Relaxed point defects in CsTmW2O8 (C2/c)

Each is one defect in a periodic cell, named by the atoms that it adds and removes. Nearby atoms may have rearranged, and its site needn't be the most stable one. Unless it was free, the lattice is the bulk crystal's, which may come from another functional.

One O vacancy (Cs8O63Tm8W16, charge +2), loosely relaxed in r2SCAN:
95
Lattice="-10.742 0 -0.0714 -0.8704 0 -11.5169 4.9358 -10.4673 -5.7228" pbc="T T T"
O 1.794 -9.8 -16.818
O -0.853 -9.577 -16.086
Tm -2.566 -8.121 -15.85
O -4.223 -9.767 -15.689
O -0.14 -6.875 -15.095
O -6.867 -9.654 -14.686
O -3.388 -6.378 -14.629
O 1.196 -9.339 -14.12
O -6.111 -5.939 -14.054
O -2.099 -8.873 -13.706
O 2.022 -6.115 -13.204
W 2.594 -10.415 -13.074
W -2.821 -5.181 -13.122
Cs -4.972 -8.379 -12.953
Tm 0.345 -7.561 -12.954
W -7.224 -5.193 -12.878
Cs 0.385 -3.165 -12.932
W -1.87 -10.45 -12.819
O -1.325 -6.097 -12.706
O -2.626 -3.579 -12.248
O 2.786 -8.879 -12.141
O -3.942 -5.907 -11.941
O -5.869 -4.077 -11.768
O -0.478 -9.313 -11.729
O -6.649 -6.362 -11.364
O -1.202 -1.167 -11.29
O -8.577 -4.523 -11.187
O -3.2 -9.785 -11.125
O 0.843 -6.855 -10.808
O -4.543 -1.623 -10.819
O -5.826 -9.608 -10.375
W -5.305 -5.248 -10.254
O -0.445 -4.354 -10.337
Cs -7.562 -1.999 -10.171
W -10.78 -0.021 -10.164
Cs -2.139 -7.218 -10.137
Tm -2.114 -2.915 -10.062
Tm 3.343 -8.03 -10.02
W 1.056 -5.271 -9.934
W -4.309 -0.043 -9.939
O 1.641 -9.529 -9.828
O -3.789 -4.371 -9.837
O -5.143 -6.867 -9.392
O -10.535 -1.629 -9.352
O -0.908 -9.604 -9.07
O -6.409 -4.49 -9.077
O 2.428 -6.363 -8.83
O -2.919 -1.142 -8.845
O -3.726 -9.315 -8.46
O -9.122 -4.08 -8.486
O -0.295 -5.964 -8.253
O -5.675 -0.716 -8.269
O -1.645 -3.652 -7.933
W -2.016 -10.205 -7.801
O 3.837 -8.828 -7.837
O -2.907 -6.184 -7.47
O -8.294 -0.902 -7.495
W -7.752 -5.172 -7.393
Tm -4.619 -7.595 -7.224
Cs -4.577 -3.21 -7.234
Tm -9.939 -2.416 -7.228
Cs 0.919 -8.377 -7.146
W -1.417 -5.243 -7.068
W 3.994 -10.448 -7.013
O -6.251 -6.084 -6.985
O -0.892 -0.902 -6.918
O -2.158 -8.968 -6.487
O -7.562 -3.575 -6.515
O 1.882 -5.912 -6.137
O -3.499 -0.734 -6.115
O -5.32 -9.411 -5.977
O -0.067 -4.121 -5.965
O -0.84 -6.42 -5.546
O -6.203 -1.128 -5.546
O -2.771 -4.564 -5.399
O -4.091 -6.9 -5.067
O -9.434 -1.655 -5.068
W -4.641 -0.079 -4.683
O -5.374 -4.349 -4.618
Cs -7.07 -7.244 -4.382
W 0.517 -5.283 -4.449
Tm -7.061 -2.906 -4.379
Cs -1.638 -2.098 -4.31
W -3.883 -5.29 -4.212
W -9.278 -0.042 -4.239
O -8.727 -4.365 -4.113
O -4.589 -1.52 -3.584
O -0.583 -4.533 -3.26
O -7.874 -1.121 -3.072
O -3.316 -4.083 -2.707
O 0.169 -0.712 -2.48
O -6.56 -3.601 -2.237
O -2.447 -0.87 -1.694
Tm -4.109 -2.401 -1.444
O -5.911 -0.94 -1.261

One O vacancy (Cs8O63Tm8W16, charge +1, atomic moments summing to 0.9 μB), loosely relaxed in r2SCAN:
95
Lattice="-10.742 0 -0.0714 -0.8704 0 -11.5169 4.9358 -10.4673 -5.7228" pbc="T T T"
O 1.801 -9.803 -16.84
O -0.838 -9.56 -16.104
Tm -2.55 -8.125 -15.844
O -4.21 -9.768 -15.683
O -0.137 -6.864 -15.099
O -6.844 -9.657 -14.689
O -3.39 -6.381 -14.631
O 1.199 -9.334 -14.156
O -6.115 -5.948 -14.053
O -2.077 -8.86 -13.708
O 2.015 -6.12 -13.203
W 2.601 -10.417 -13.055
W -2.821 -5.184 -13.124
Tm 0.336 -7.597 -12.956
Cs -4.96 -8.385 -12.946
W -7.231 -5.202 -12.876
Cs 0.387 -3.161 -12.937
W -1.838 -10.45 -12.817
O -1.328 -6.103 -12.712
O -2.618 -3.584 -12.251
O 2.784 -8.844 -12.177
O -3.94 -5.911 -11.938
O -0.463 -9.328 -11.76
O -5.87 -4.08 -11.77
O -6.651 -6.365 -11.361
O -1.203 -1.169 -11.293
O -8.579 -4.521 -11.188
O -3.203 -9.781 -11.126
O 0.817 -6.835 -10.819
O -4.522 -1.631 -10.821
O -5.821 -9.607 -10.369
W -5.306 -5.251 -10.257
O -0.447 -4.338 -10.333
W -10.766 -0.025 -10.167
Cs -2.129 -7.24 -10.134
Tm -2.128 -2.901 -10.064
Cs -7.553 -2.009 -10.148
Tm 3.326 -8.056 -10.027
W 1.049 -5.266 -9.935
W -4.303 -0.039 -9.938
O 1.645 -9.477 -9.814
O -3.792 -4.371 -9.839
O -5.135 -6.865 -9.393
O -10.521 -1.638 -9.367
O -6.407 -4.493 -9.076
O -0.92 -9.629 -9.043
O -2.907 -1.135 -8.85
O 2.423 -6.361 -8.837
O -3.73 -9.308 -8.458
O -9.124 -4.078 -8.483
O -0.301 -5.958 -8.254
O -5.671 -0.713 -8.309
O -1.67 -3.658 -7.94
W -2.017 -10.206 -7.757
O 3.846 -8.822 -7.826
O -2.911 -6.188 -7.468
O -8.28 -0.899 -7.494
W -7.755 -5.171 -7.396
Cs 0.912 -8.376 -7.155
Tm -4.62 -7.606 -7.224
Cs -4.58 -3.189 -7.228
Tm -9.924 -2.389 -7.218
W -1.425 -5.239 -7.068
W 3.981 -10.449 -7.006
O -6.255 -6.089 -6.989
O -0.869 -0.921 -6.916
O -2.173 -8.936 -6.468
O -7.557 -3.581 -6.515
O 1.879 -5.911 -6.138
O -3.476 -0.712 -6.103
O -5.31 -9.416 -5.976
O -0.072 -4.113 -5.971
O -6.211 -1.147 -5.589
O -0.84 -6.413 -5.544
O -2.778 -4.563 -5.399
O -4.105 -6.898 -5.065
O -9.424 -1.658 -5.056
O -5.383 -4.36 -4.62
W -4.635 -0.095 -4.634
W 0.518 -5.272 -4.453
Cs -7.075 -7.249 -4.382
Tm -7.041 -2.869 -4.378
Cs -1.657 -2.084 -4.309
W -3.89 -5.29 -4.21
W -9.264 -0.039 -4.228
O -8.727 -4.352 -4.121
O -4.652 -1.6 -3.582
O -0.584 -4.526 -3.262
O -7.866 -1.117 -3.079
O -3.321 -4.091 -2.703
O 0.16 -0.712 -2.474
O -6.573 -3.614 -2.233
O -2.454 -0.875 -1.706
Tm -4.133 -2.389 -1.462
O -5.937 -0.96 -1.205

One Tm vacancy (Cs8O64Tm7W16, charge -3), loosely relaxed in r2SCAN:
95
Lattice="-10.742 0 -0.0714 -0.8704 0 -11.5169 4.9358 -10.4673 -5.7228" pbc="T T T"
O -0.855 -9.628 -16.098
Tm -2.429 -8.065 -15.811
O -4.196 -9.55 -15.635
O -6.788 -9.779 -14.83
O -3.386 -6.356 -14.636
O 1.315 -9.429 -14.233
O -6.074 -5.941 -14.054
O -2.226 -8.934 -13.726
O -8.674 -5.888 -13.3
W 2.552 -10.432 -13.08
W -2.845 -5.164 -13.12
Cs -5.01 -8.418 -12.986
Cs 0.364 -3.241 -12.95
W -1.83 -10.435 -12.821
W -7.17 -5.165 -12.849
O -1.342 -5.889 -12.672
O -2.734 -3.516 -12.275
O 2.949 -8.931 -12.175
O -3.941 -5.941 -11.916
O -0.592 -9.429 -11.669
O -5.794 -4.051 -11.688
O -6.63 -6.356 -11.333
O -1.25 -1.143 -11.322
O -3.23 -9.779 -11.144
O -8.513 -4.475 -11.136
O -4.472 -1.653 -10.837
O 1.037 -6.884 -10.592
O -5.822 -9.55 -10.337
O -0.414 -4.367 -10.347
W -10.614 -0.026 -10.304
Cs -1.972 -7.286 -10.249
W -5.246 -5.269 -10.228
Tm 3.154 -8.066 -10.088
Tm -2.124 -2.879 -10.136
Cs -7.439 -2.023 -10.113
W -4.264 -0.047 -9.956
W 1.114 -5.248 -9.896
O 1.579 -9.629 -9.802
O -3.734 -4.385 -9.814
O -5.046 -6.868 -9.363
O -10.364 -1.616 -9.439
O -1.033 -9.763 -8.997
O -6.338 -4.52 -9.019
O -2.924 -1.233 -8.893
O 2.514 -6.336 -8.762
O -3.731 -9.315 -8.436
O -9.066 -4.076 -8.44
O -0.277 -5.932 -8.262
O -5.637 -0.696 -8.28
O -1.636 -3.607 -7.991
O 3.731 -8.844 -7.915
O -2.922 -6.131 -7.541
O -8.251 -0.97 -7.459
W -2.356 -10.425 -7.355
W -7.71 -5.198 -7.333
Tm -9.948 -2.352 -7.264
Cs 0.798 -8.404 -7.192
Tm -4.574 -7.598 -7.227
Cs -4.572 -3.162 -7.227
W -1.436 -5.199 -7.12
W 3.949 -10.426 -7.029
O -0.898 -0.967 -6.997
O -6.223 -6.131 -6.913
O -2.136 -8.844 -6.468
O -7.504 -3.609 -6.461
O -3.512 -0.695 -6.176
O 1.873 -5.932 -6.119
O -5.416 -9.316 -6.02
O -0.079 -4.076 -6.013
O -0.916 -6.336 -5.62
O -6.225 -1.233 -5.563
O 2.627 -9.764 -5.387
O -2.806 -4.521 -5.434
O -4.1 -6.87 -5.091
O -9.529 -1.614 -5.09
O -5.41 -4.385 -4.637
W 0.484 -5.246 -4.485
W -4.884 -0.045 -4.501
Tm -7.015 -2.879 -4.318
Cs -1.71 -2.022 -4.344
Cs -7.174 -7.286 -4.204
W -3.898 -5.271 -4.226
W -9.276 -0.027 -4.224
O -8.73 -4.364 -4.106
O 0.56 -6.881 -3.787
O -4.68 -1.653 -3.62
O -0.633 -4.473 -3.317
O -7.899 -1.144 -3.134
O -3.35 -4.05 -2.766
O 0.134 -0.708 -2.489
O -6.408 -3.515 -2.177
O -2.48 -0.869 -1.734
Tm -4.141 -2.396 -1.469
O -5.798 -0.867 -1.206
O -8.412 -0.708 -0.449

One W vacancy (Cs8O64Tm8W15, charge -6), loosely relaxed in r2SCAN:
95
Lattice="-10.742 0 -0.0714 -0.8704 0 -11.5169 4.9358 -10.4673 -5.7228" pbc="T T T"
O -0.917 -9.681 -16.134
Tm -2.444 -8.214 -15.828
O -4.113 -9.619 -15.623
O -6.739 -9.793 -15.103
O -0.106 -6.828 -15.123
O -3.37 -6.392 -14.642
O 1.043 -9.176 -14.402
O -6.098 -5.946 -14.03
O -2.154 -8.826 -13.676
O 2.014 -5.953 -13.222
W -2.776 -5.265 -13.103
Cs -5.345 -8.661 -13.022
Cs 0.389 -3.165 -12.936
W -1.887 -10.398 -12.798
Tm 0.695 -7.793 -12.795
W -7.185 -5.179 -12.831
O -1.286 -6.151 -12.698
O -2.54 -3.674 -12.238
O 2.476 -8.386 -12.026
O -3.911 -5.996 -11.915
O -0.556 -9.308 -11.662
O -5.811 -4.082 -11.739
O -1.238 -1.197 -11.407
O -6.596 -6.333 -11.318
O -3.291 -9.714 -11.164
O -8.533 -4.506 -11.153
O -4.606 -1.594 -11.004
O 0.757 -6.8 -10.66
W -10.524 -0.102 -10.416
O -5.859 -9.602 -10.336
O -0.414 -4.298 -10.29
W -5.232 -5.27 -10.237
Tm 3.136 -8.148 -10.137
Cs -2.07 -7.315 -10.083
Tm -2.112 -2.789 -10.118
Cs -7.424 -1.99 -10.118
W 1.081 -5.213 -9.872
O -3.739 -4.332 -9.86
W -4.189 -0.029 -9.912
O 1.495 -9.56 -9.623
O -10.37 -1.705 -9.542
O -4.965 -6.833 -9.354
O -6.335 -4.53 -9.032
O -3.091 -1.253 -9.042
O -1.13 -9.774 -8.94
O 2.456 -6.384 -8.823
O -3.778 -9.298 -8.493
O -9.026 -4.113 -8.445
O -0.26 -5.924 -8.22
O -5.672 -0.67 -8.216
O -1.667 -3.649 -7.958
O 3.702 -8.866 -7.906
W -2.238 -10.346 -7.464
O -8.278 -0.87 -7.54
O -2.881 -6.136 -7.449
W -7.696 -5.218 -7.372
Tm -4.518 -7.65 -7.215
Cs -4.515 -3.099 -7.235
Tm -10.008 -2.224 -7.247
W 3.937 -10.449 -7.055
Cs 0.793 -8.43 -7.144
O -6.22 -6.198 -6.988
W -1.393 -5.187 -7.046
O -0.582 -0.896 -6.808
O -2.204 -8.757 -6.504
O -7.378 -3.677 -6.476
O -5.371 -9.347 -6.126
O 1.912 -5.937 -6.114
O -0.058 -4.099 -5.967
O -3.727 -0.837 -5.852
O -6.37 -1.129 -5.555
O -0.82 -6.384 -5.529
O 2.68 -9.795 -5.431
O -2.755 -4.531 -5.39
O -4.14 -6.838 -5.063
O -9.319 -1.69 -5.021
O -5.353 -4.33 -4.577
W -4.733 -0.151 -4.606
Cs -1.635 -1.971 -4.475
W 0.546 -5.256 -4.442
Cs -7.035 -7.346 -4.338
Tm -7.033 -2.78 -4.322
W -3.862 -5.262 -4.185
W -9.283 -0.038 -4.223
O -8.69 -4.338 -4.11
O -4.836 -1.682 -3.538
O -0.575 -4.51 -3.256
O -7.915 -1.14 -3.101
O -3.287 -4.11 -2.678
O 0.134 -0.725 -2.531
O -6.49 -3.562 -2.154
O -2.461 -0.938 -1.803
Tm -4.176 -2.333 -1.459
O -5.801 -0.874 -1.156
O -8.377 -0.663 -0.536

One W vacancy (Cs8O64Tm8W15, charge -5, atomic moments summing to 0.8 μB), loosely relaxed in r2SCAN:
95
Lattice="-10.742 0 -0.0714 -0.8704 0 -11.5169 4.9358 -10.4673 -5.7228" pbc="T T T"
O -0.934 -9.672 -16.14
Tm -2.484 -8.224 -15.853
O -4.127 -9.663 -15.65
O -6.735 -9.775 -15.082
O -0.034 -6.81 -15.108
O -3.34 -6.403 -14.622
O 1.026 -9.192 -14.401
O -6.076 -5.945 -14.016
O -2.21 -8.87 -13.701
O 2.035 -5.939 -13.207
W -2.746 -5.271 -13.084
Cs -5.282 -8.558 -13.039
Cs 0.398 -3.162 -12.944
W -1.906 -10.421 -12.809
Tm 0.712 -7.79 -12.805
W -7.16 -5.183 -12.814
O -1.264 -6.171 -12.683
O -2.501 -3.682 -12.226
O 2.495 -8.398 -12.059
O -3.887 -5.99 -11.895
O -0.568 -9.327 -11.695
O -5.793 -4.084 -11.725
O -1.247 -1.192 -11.409
O -6.584 -6.329 -11.297
O -3.315 -9.73 -11.185
O -8.519 -4.496 -11.141
O -4.644 -1.586 -11.004
O 0.821 -6.816 -10.642
O -5.888 -9.499 -10.354
W -10.562 -0.106 -10.423
O -0.397 -4.313 -10.287
W -5.21 -5.262 -10.214
Tm 3.072 -8.119 -10.147
Cs -2.045 -7.329 -10.073
Tm -2.094 -2.794 -10.116
Cs -7.431 -1.982 -10.147
W 1.102 -5.211 -9.868
W -4.21 -0.039 -9.914
O -3.72 -4.319 -9.843
O 1.452 -9.556 -9.633
O -10.433 -1.702 -9.485
O -4.931 -6.81 -9.319
O -3.076 -1.254 -9.052
O -1.157 -9.814 -8.98
O -6.323 -4.519 -9.016
O 2.472 -6.353 -8.795
O -3.81 -9.293 -8.509
O -9.024 -4.085 -8.435
O -0.24 -5.92 -8.213
O -5.691 -0.683 -8.229
O 3.635 -8.862 -7.907
O -1.581 -3.604 -7.915
W -2.294 -10.368 -7.512
O -8.295 -0.937 -7.533
O -2.855 -6.105 -7.449
W -7.658 -5.219 -7.353
Tm -9.956 -2.344 -7.287
Tm -4.465 -7.647 -7.195
Cs -4.492 -3.095 -7.228
W 3.9 -10.431 -7.055
Cs 0.759 -8.439 -7.147
O -6.181 -6.174 -6.954
W -1.361 -5.185 -7.032
O -0.615 -0.854 -6.794
O -2.244 -8.776 -6.542
O -7.406 -3.653 -6.466
O -5.391 -9.34 -6.124
O 1.944 -5.939 -6.1
O -0.01 -4.091 -5.961
O -3.704 -0.846 -5.844
O -6.379 -1.147 -5.565
O -0.792 -6.373 -5.522
O 2.661 -9.793 -5.429
O -2.724 -4.539 -5.374
O -9.608 -1.577 -5.152
O -4.062 -6.877 -5.04
O -5.325 -4.375 -4.581
W -4.748 -0.164 -4.636
W 0.59 -5.251 -4.426
Cs -1.694 -2.03 -4.39
Cs -7.018 -7.347 -4.327
Tm -6.919 -2.81 -4.289
W -9.351 -0.004 -4.253
W -3.82 -5.281 -4.17
O -8.669 -4.284 -4.109
O -4.857 -1.706 -3.56
O -0.548 -4.525 -3.246
O -7.987 -1.161 -3.186
O -3.264 -4.121 -2.668
O 0.09 -0.69 -2.556
O -6.448 -3.556 -2.139
O -2.487 -0.945 -1.79
Tm -4.211 -2.338 -1.454
O -5.852 -0.886 -1.195
O -8.415 -0.674 -0.566

One interstitial O atom (Cs8O65Tm8W16, charge -2), loosely relaxed in r2SCAN:
97
Lattice="-10.742 0 -0.0714 -0.8704 0 -11.5169 4.9358 -10.4673 -5.7228" pbc="T T T"
O 1.767 -9.747 -16.833
O -0.848 -9.562 -16.044
Tm -2.552 -8.074 -15.816
O -4.235 -9.5 -15.626
O -0.048 -6.871 -15.161
O -6.83 -9.752 -14.792
O -3.466 -6.421 -14.645
O 1.202 -9.316 -14.125
O -6.162 -5.978 -14.034
O -2.189 -9.03 -13.762
O 1.973 -6.098 -13.19
W 2.564 -10.445 -13.06
O -1.542 -6.573 -13.057
Cs -4.989 -8.421 -12.962
W -2.774 -5.165 -12.971
Tm 0.305 -7.57 -12.946
W -7.25 -5.211 -12.855
Cs 0.379 -3.189 -12.927
O -2.961 -3.212 -12.462
O 2.818 -8.866 -12.171
O -4.073 -5.913 -11.959
O -9.279 -0.7 -11.937
O -0.509 -9.348 -11.748
O -5.905 -4.095 -11.747
O -1.751 -4.856 -11.473
O -6.689 -6.41 -11.356
O -1.236 -1.132 -11.289
O -8.505 -4.532 -11.169
O -3.194 -9.831 -11.148
O 0.643 -6.676 -10.855
O -4.543 -1.604 -10.808
O -5.795 -9.632 -10.355
Tm -2.182 -3.024 -10.356
W -5.314 -5.301 -10.277
W -10.64 -0.011 -10.254
Cs -2.153 -7.314 -10.114
O -0.14 -3.947 -10.073
Cs -7.451 -2.042 -10.123
Tm 3.352 -8.109 -10.021
W 1.104 -5.202 -9.88
W -4.286 -0.031 -9.932
O 1.58 -9.5 -9.826
O -3.843 -4.388 -9.815
O -5.137 -6.922 -9.421
O -10.286 -1.509 -9.323
O -1.015 -9.775 -9.025
O -6.401 -4.564 -9.05
O -2.944 -1.132 -8.852
O 2.416 -6.396 -8.84
O -3.734 -9.351 -8.445
O -9.001 -4.065 -8.385
O -0.283 -5.906 -8.27
O -5.626 -0.753 -8.264
O 3.841 -8.807 -7.891
O -1.666 -3.629 -7.915
O -2.9 -6.155 -7.497
W -7.707 -5.209 -7.362
O -8.222 -1.056 -7.43
W -2.354 -10.442 -7.336
Cs 0.804 -8.418 -7.176
Tm -4.585 -7.626 -7.235
Cs -4.543 -3.216 -7.233
Tm -9.976 -2.385 -7.249
W -1.424 -5.205 -7.072
W -6.767 -0.044 -7.086
W 3.98 -10.411 -7.006
O -6.225 -6.176 -6.993
O -0.88 -0.91 -6.924
O -2.132 -8.849 -6.478
O -7.405 -3.681 -6.433
O 1.898 -5.943 -6.124
O -3.481 -0.708 -6.132
O -5.41 -9.301 -5.991
O -0.053 -4.096 -5.962
O -0.819 -6.383 -5.545
O -6.162 -1.189 -5.529
O -2.738 -4.555 -5.405
O -4.107 -6.882 -5.13
O -9.48 -1.672 -5.085
O -5.352 -4.363 -4.578
W -4.819 -0.031 -4.484
Cs -7.037 -7.276 -4.353
W 0.529 -5.272 -4.446
Tm -6.997 -2.914 -4.334
Cs -1.678 -2.087 -4.281
W -3.837 -5.314 -4.202
W -9.234 -0.084 -4.222
O -8.724 -4.33 -4.119
O -4.542 -1.59 -3.589
O -0.567 -4.574 -3.208
O -7.876 -1.172 -3.127
O -3.337 -4.178 -2.697
O 0.133 -0.73 -2.468
O -6.584 -3.619 -2.214
O -2.509 -0.705 -1.728
Tm -4.039 -2.418 -1.462
O -5.798 -0.879 -1.21

One interstitial O atom (Cs8O65Tm8W16, charge -1, atomic moments summing to 0.9 μB), loosely relaxed in r2SCAN:
97
Lattice="-10.742 0 -0.0714 -0.8704 0 -11.5169 4.9358 -10.4673 -5.7228" pbc="T T T"
O 1.765 -9.756 -16.834
O -0.843 -9.571 -16.058
Tm -2.526 -8.091 -15.829
O -4.225 -9.505 -15.611
O -0.091 -6.883 -15.135
O -6.819 -9.759 -14.79
O -3.461 -6.386 -14.652
O 1.215 -9.327 -14.122
O -6.144 -5.945 -14.039
O -2.149 -9.019 -13.778
O 1.988 -6.113 -13.184
W 2.588 -10.441 -13.051
W -2.868 -5.186 -13.083
Cs -4.982 -8.42 -12.966
O -1.653 -6.707 -13.014
Cs 0.39 -3.129 -12.953
Tm 0.32 -7.59 -12.94
W -7.25 -5.199 -12.855
O -2.984 -3.386 -12.281
O 2.837 -8.867 -12.166
O -4.043 -5.912 -11.946
O -1.409 -5.032 -11.933
O -9.267 -0.681 -11.932
O -0.49 -9.344 -11.745
O -5.901 -4.091 -11.741
O -6.68 -6.389 -11.35
O -1.239 -1.14 -11.28
O -8.55 -4.518 -11.171
O -3.178 -9.8 -11.145
O 0.678 -6.723 -10.829
O -4.529 -1.617 -10.788
O -5.782 -9.617 -10.353
W -5.315 -5.284 -10.259
W -10.626 -0.017 -10.25
Tm -2.196 -2.911 -10.192
Cs -2.149 -7.281 -10.103
O -0.277 -4.048 -10.115
Cs -7.457 -2.039 -10.119
Tm 3.353 -8.098 -10.015
W 1.068 -5.21 -9.891
W -4.287 -0.03 -9.926
O 1.599 -9.516 -9.819
O -3.795 -4.425 -9.819
O -5.158 -6.912 -9.409
O -10.306 -1.539 -9.334
O -1.003 -9.757 -9.02
O -6.397 -4.535 -9.049
O -2.918 -1.152 -8.862
O 2.409 -6.375 -8.841
O -3.72 -9.329 -8.437
O -9.049 -4.068 -8.413
O -0.301 -5.914 -8.256
O -5.613 -0.752 -8.266
O 3.825 -8.808 -7.876
O -1.691 -3.629 -7.919
O -2.915 -6.156 -7.476
W -7.742 -5.203 -7.364
O -8.221 -1.013 -7.44
W -2.336 -10.428 -7.329
Cs 0.814 -8.417 -7.18
Tm -4.615 -7.619 -7.24
Cs -4.569 -3.205 -7.225
Tm -9.936 -2.381 -7.23
W -1.436 -5.206 -7.065
W -6.75 -0.033 -7.087
W 3.992 -10.413 -6.998
O -6.247 -6.14 -6.986
O -0.862 -0.913 -6.922
O -2.112 -8.84 -6.464
O -7.484 -3.647 -6.456
O 1.879 -5.947 -6.119
O -3.465 -0.708 -6.141
O -5.404 -9.308 -5.984
O -0.064 -4.097 -5.957
O -0.839 -6.381 -5.54
O -6.16 -1.18 -5.533
O -2.772 -4.539 -5.404
O -4.138 -6.858 -5.115
O -9.436 -1.661 -5.068
O -5.391 -4.341 -4.597
W -4.812 -0.027 -4.474
W 0.515 -5.28 -4.444
Cs -7.048 -7.282 -4.348
Tm -7.048 -2.883 -4.344
Cs -1.66 -2.069 -4.291
W -3.891 -5.286 -4.224
W -9.213 -0.055 -4.218
O -8.737 -4.346 -4.115
O -4.542 -1.583 -3.577
O -0.589 -4.584 -3.217
O -7.858 -1.143 -3.121
O -3.326 -4.116 -2.722
O 0.151 -0.704 -2.465
O -6.594 -3.614 -2.215
O -2.469 -0.785 -1.702
Tm -4.035 -2.404 -1.425
O -5.786 -0.881 -1.204

One interstitial Cs atom (Cs9O64Tm8W16, charge +1), loosely relaxed in r2SCAN:
97
Lattice="-10.742 0 -0.0714 -0.8704 0 -11.5169 4.9358 -10.4673 -5.7228" pbc="T T T"
O 1.822 -9.798 -16.836
W -5.535 -10.253 -16.056
O -0.746 -9.362 -16.015
Tm -2.375 -7.996 -15.843
W 0.632 -10.443 -15.673
O -4.128 -9.274 -15.603
O -0.152 -6.853 -15.164
O -6.739 -9.752 -14.815
O -3.489 -6.404 -14.789
O 1.279 -9.278 -14.066
O -6.205 -5.993 -14.105
O -1.927 -8.73 -13.636
W -2.841 -5.223 -13.378
O 1.943 -6.069 -13.263
W 2.567 -10.415 -13.058
Tm 0.236 -7.542 -13.011
O -2.453 -3.534 -13.002
Cs 0.367 -3.206 -12.959
Cs -4.944 -8.387 -12.929
W -7.272 -5.243 -12.898
W -1.766 -10.366 -12.822
O -1.349 -6.091 -12.843
O 2.985 -8.969 -12.101
O -3.894 -5.764 -12.015
O -9.244 -0.602 -11.892
O -0.435 -9.301 -11.695
O -5.865 -4.196 -11.68
O -6.773 -6.52 -11.472
O -8.567 -4.573 -11.19
O -1.115 -1.099 -11.167
O -3.195 -9.762 -11.082
O 0.657 -6.769 -10.887
O -4.86 -1.362 -10.929
Cs -3.171 -3.325 -10.639
O -5.826 -9.775 -10.345
Cs -2.16 -7.274 -10.187
W -5.568 -5.512 -10.217
O -0.358 -4.11 -10.245
Cs -7.452 -2.068 -10.146
Tm 3.295 -8.23 -9.98
W 1.008 -5.262 -9.949
O 1.602 -9.665 -9.762
O -5.612 -7.21 -9.412
O -4.072 -5.263 -9.366
O -9.993 -1.34 -9.373
Tm -1.112 -2.241 -9.187
O -6.587 -4.572 -9.1
O -1.015 -9.726 -9.027
O -2.973 -1.101 -8.9
O 2.323 -6.386 -8.85
O -9.167 -4.051 -8.479
O -3.731 -9.301 -8.418
O -0.34 -5.94 -8.336
O -5.63 -0.643 -8.313
O -1.88 -3.748 -7.893
O 3.707 -8.953 -7.815
O -8.226 -0.743 -7.49
O -2.865 -6.376 -7.435
W -7.83 -5.191 -7.436
W -2.332 -10.361 -7.318
Tm -4.733 -7.579 -7.31
Cs -4.667 -3.181 -7.293
Cs 0.84 -8.45 -7.202
O -0.916 -1.146 -7.181
W -1.466 -5.321 -7.087
O -6.319 -6.056 -7.016
Tm -9.583 -2.391 -7.028
O -7.65 -3.554 -6.554
O -2 -8.828 -6.44
O 1.849 -5.965 -6.164
O -3.477 -0.705 -6.176
O -0.037 -4.106 -6.065
O -5.375 -9.262 -6.019
O -0.789 -6.406 -5.622
O -6.207 -1.114 -5.619
O -2.84 -4.591 -5.493
O -4.325 -6.836 -5.196
O -9.285 -1.712 -4.995
O -5.502 -4.327 -4.726
W 0.575 -5.265 -4.565
W -4.858 -0.019 -4.485
Cs -7.113 -7.291 -4.399
W -4.022 -5.273 -4.338
Tm -7.081 -2.816 -4.342
Cs -1.669 -2.089 -4.336
W -9.201 -0.053 -4.16
O -8.693 -4.353 -4.142
O -4.716 -1.656 -3.668
O -0.653 -4.598 -3.492
O -7.843 -1.125 -3.072
O -3.526 -4.148 -2.821
O 0.165 -0.754 -2.405
O -6.466 -3.577 -2.18
Tm -4.336 -2.423 -1.644
O -2.472 -0.982 -1.626
O -5.811 -0.874 -1.255
W -0.98 -0.069 -1.216
